Relaxed structures: P-3m1 SnS2(0001) on P63/mmc Al5C3N(0001)

3 cells of SnS2(0001) on 4 of Al5C3N(0001), with [01-10] along [11-20]; the film is strained by +4.7% and +4.7% in the plane and −4.4% along its normal. The learned potential PET-MAD placed the film on the substrate, for up to three pairs of terminations. DFT then relaxed up to 6 Å on each side of the interface, with the rest of the substrate held and the rest of the film rigid, and the same atoms of each slab alone.

The interface (40 Al, 24 C, 8 N, 24 S and 12 Sn atoms), relaxed in r2SCAN+rVV10:
108
Lattice="6.6445 0 0 -3.3223 5.7543 0 0 0 56" pbc="T T F"
N -1.659 2.874 7.28
N 1.663 2.874 7.28
N -3.32 5.751 7.28
N 0.002 5.751 7.28
Al 1.663 0.956 7.419
Al 4.985 0.956 7.419
Al 0.001 3.833 7.419
Al 3.324 3.833 7.419
Al 1.662 2.873 9.31
Al 4.985 2.873 9.31
Al 0.001 5.75 9.31
Al 3.324 5.75 9.31
C 1.663 0.955 9.63
C 4.985 0.955 9.63
C 0.002 3.832 9.63
C 3.324 3.832 9.63
Al 1.661 0.959 11.542
Al 4.984 0.959 11.542
Al 0 3.836 11.542
Al 3.322 3.836 11.542
C 0 0 12.532
C 3.322 0 12.532
C -1.661 2.877 12.532
C 1.661 2.877 12.532
Al 0 1.918 13.524
Al 3.322 1.918 13.524
Al -1.661 4.795 13.524
Al 1.661 4.795 13.524
C 0 1.918 15.439
C 3.322 1.918 15.439
C -1.661 4.795 15.439
C 1.661 4.795 15.439
Al 0 0 15.731
Al 3.322 0 15.731
Al -1.661 2.877 15.731
Al 1.661 2.877 15.731
N 0 0 17.721
N 3.322 0 17.721
Al 0 1.918 17.721
Al 3.322 1.918 17.721
N -1.661 2.877 17.721
N 1.661 2.877 17.721
Al -1.661 4.795 17.721
Al 1.661 4.795 17.721
Al 0 0 19.712
Al 3.322 0 19.712
Al -1.661 2.877 19.712
Al 1.661 2.877 19.712
C 0 1.918 20.004
C 3.322 1.918 20.004
C -1.661 4.795 20.004
C 1.661 4.795 20.004
Al -0.006 1.918 21.927
Al 3.322 1.918 21.918
Al -1.659 4.801 21.927
Al 1.664 4.791 21.927
C 0 0 22.917
C 3.313 0.001 22.906
C 1.666 2.885 22.906
C 4.987 2.869 22.906
Al 4.953 0.95 23.913
Al 1.67 0.991 23.913
Al 0 3.836 23.935
Al 3.345 3.814 23.913
C 4.947 0.913 25.848
C 1.643 1.015 25.848
C 3.383 3.826 25.847
C 0.001 3.834 25.871
Al -3.316 5.752 26.103
Al -1.622 2.822 26.311
Al 1.696 2.929 26.312
Al -0.054 5.747 26.313
S -1.203 2.143 28.78
S 2.066 3.619 28.793
S -0.842 5.726 28.788
Sn -3.317 5.748 30.244
Sn 3.337 1.912 30.285
Sn -0.001 3.827 30.308
S 1.129 1.911 31.665
S 4.425 3.825 31.677
S 1.109 5.751 31.67
S -1.101 1.912 34.572
S 2.221 3.83 34.572
S -1.101 5.748 34.572
Sn 3.325 1.912 35.973
Sn 0.003 3.83 35.973
Sn 3.325 5.748 35.973
S 1.107 1.912 37.375
S 4.43 3.83 37.375
S 1.107 5.748 37.375
S -1.101 1.912 40.238
S 2.221 3.83 40.238
S -1.101 5.748 40.238
Sn 3.325 1.912 41.64
Sn 0.003 3.83 41.64
Sn 3.325 5.748 41.64
S 1.107 1.912 43.042
S 4.43 3.83 43.042
S 1.107 5.748 43.042
S 5.535 1.915 45.917
S 2.212 3.833 45.917
S -1.11 5.751 45.917
Sn 3.319 1.915 47.321
Sn -0.003 3.833 47.321
Sn 3.319 5.751 47.321
S 1.102 1.916 48.723
S 4.424 3.834 48.723
S 1.102 5.752 48.723

The strained slab of P-3m1 SnS2(0001) alone (24 S and 12 Sn atoms), relaxed in r2SCAN+rVV10:
36
Lattice="6.6445 0 0 -3.3223 5.7543 0 0 0 33.6" pbc="T T F"
S 2.234 0 6.883
S -1.087 1.921 6.883
S 2.232 3.839 6.883
Sn 0.019 0 8.282
Sn 3.341 1.919 8.282
Sn 0.019 3.837 8.285
S 4.449 0.001 9.688
S 1.126 1.916 9.687
S -2.198 3.837 9.687
S -1.09 1.915 12.566
S 2.232 3.834 12.566
S -1.09 5.752 12.566
Sn 3.336 1.915 13.967
Sn 0.014 3.833 13.967
Sn -3.309 5.752 13.967
S 1.118 1.916 15.369
S -2.204 3.834 15.369
S 1.118 5.752 15.369
S -1.09 1.915 18.233
S 2.232 3.834 18.233
S -1.09 5.752 18.233
Sn 3.336 1.915 19.634
Sn 0.014 3.833 19.634
Sn -3.309 5.752 19.634
S 1.118 1.916 21.036
S -2.204 3.834 21.036
S 1.118 5.752 21.036
S 2.223 0 23.912
S -1.099 1.918 23.912
S 2.223 3.836 23.912
Sn 0.008 0 25.316
Sn 3.33 1.918 25.316
Sn 0.008 3.837 25.316
S 4.435 0.001 26.717
S 1.113 1.919 26.717
S -2.209 3.837 26.717

The interface (40 Al, 24 C, 8 N, 24 S and 12 Sn atoms), relaxed in r2SCAN+rVV10:
108
Lattice="6.6445 0 0 -3.3223 5.7543 0 0 0 56" pbc="T T F"
Al 1.66 2.876 7.18
Al 4.983 2.876 7.18
Al -0.001 5.753 7.18
Al 3.322 5.753 7.18
C 0 1.917 7.423
C 3.322 1.917 7.423
C -1.662 4.794 7.423
C 1.661 4.794 7.423
Al 0.003 1.916 9.365
Al 3.326 1.916 9.365
Al -1.658 4.793 9.365
Al 1.665 4.793 9.365
C -1.66 2.875 10.371
C 1.662 2.875 10.371
C -3.322 5.753 10.371
C 0.001 5.753 10.371
Al 1.661 0.958 11.356
Al 4.984 0.958 11.356
Al 0 3.835 11.356
Al 3.323 3.835 11.356
C 1.661 0.959 13.27
C 4.983 0.959 13.27
C 0 3.836 13.27
C 3.322 3.836 13.27
Al 0 0 13.562
Al 3.322 0 13.562
Al -1.661 2.877 13.562
Al 1.661 2.877 13.562
N 0 0 15.552
N 3.322 0 15.552
Al 1.661 0.959 15.552
Al 4.983 0.959 15.552
N -1.661 2.877 15.552
N 1.661 2.877 15.552
Al 0 3.836 15.552
Al 3.322 3.836 15.552
Al 0 0 17.543
Al 3.322 0 17.543
Al -1.661 2.877 17.543
Al 1.661 2.877 17.543
C 1.661 0.959 17.834
C 4.983 0.959 17.834
C 0 3.836 17.834
C 3.322 3.836 17.834
Al 1.661 0.959 19.75
Al 4.983 0.959 19.75
Al 0 3.836 19.75
Al 3.322 3.836 19.75
C 0 0 20.742
C 3.322 0 20.742
C -1.661 2.877 20.742
C 1.661 2.877 20.742
Al 0.002 1.916 21.74
Al 3.32 1.916 21.741
Al -1.661 4.799 21.741
Al 1.661 4.795 21.734
C 1.662 4.793 23.641
C 0.002 1.916 23.654
C 3.32 1.915 23.654
C -1.661 4.8 23.654
Al -1.659 2.877 23.968
Al 1.664 2.884 23.981
Al 0.013 5.746 23.982
Al 3.314 5.747 23.981
Al -0.001 1.917 25.866
Al 3.323 1.916 25.866
Al -1.662 4.797 25.867
N -1.662 2.879 25.959
N 1.661 2.873 25.991
Al 1.662 4.791 25.955
N 0.002 5.752 25.994
N 3.32 5.754 25.994
S 1.674 0.84 29.108
S 5.001 2.75 29.143
S 1.678 4.681 29.093
Sn 6.108 0.835 30.531
Sn 2.78 2.748 30.534
Sn -0.541 4.677 30.528
S 3.887 0.821 31.928
S 0.575 2.759 31.925
S 3.88 4.672 31.924
S 1.67 0.825 34.806
S 4.993 2.743 34.806
S 1.67 4.661 34.806
Sn 6.096 0.825 36.207
Sn 2.774 2.743 36.207
Sn -0.548 4.661 36.207
S 3.879 0.825 37.609
S 0.556 2.743 37.609
S 3.879 4.661 37.609
S 1.67 0.825 40.472
S 4.993 2.743 40.472
S 1.67 4.661 40.472
Sn 6.096 0.825 41.874
Sn 2.774 2.743 41.874
Sn -0.548 4.661 41.874
S 3.879 0.825 43.276
S 0.556 2.743 43.276
S 3.879 4.661 43.276
S 1.661 0.827 46.151
S 4.984 2.746 46.151
S 1.661 4.664 46.151
Sn 6.09 0.828 47.555
Sn 2.768 2.746 47.555
Sn -0.554 4.664 47.555
S 3.873 0.829 48.957
S 0.551 2.747 48.957
S 3.873 4.665 48.957
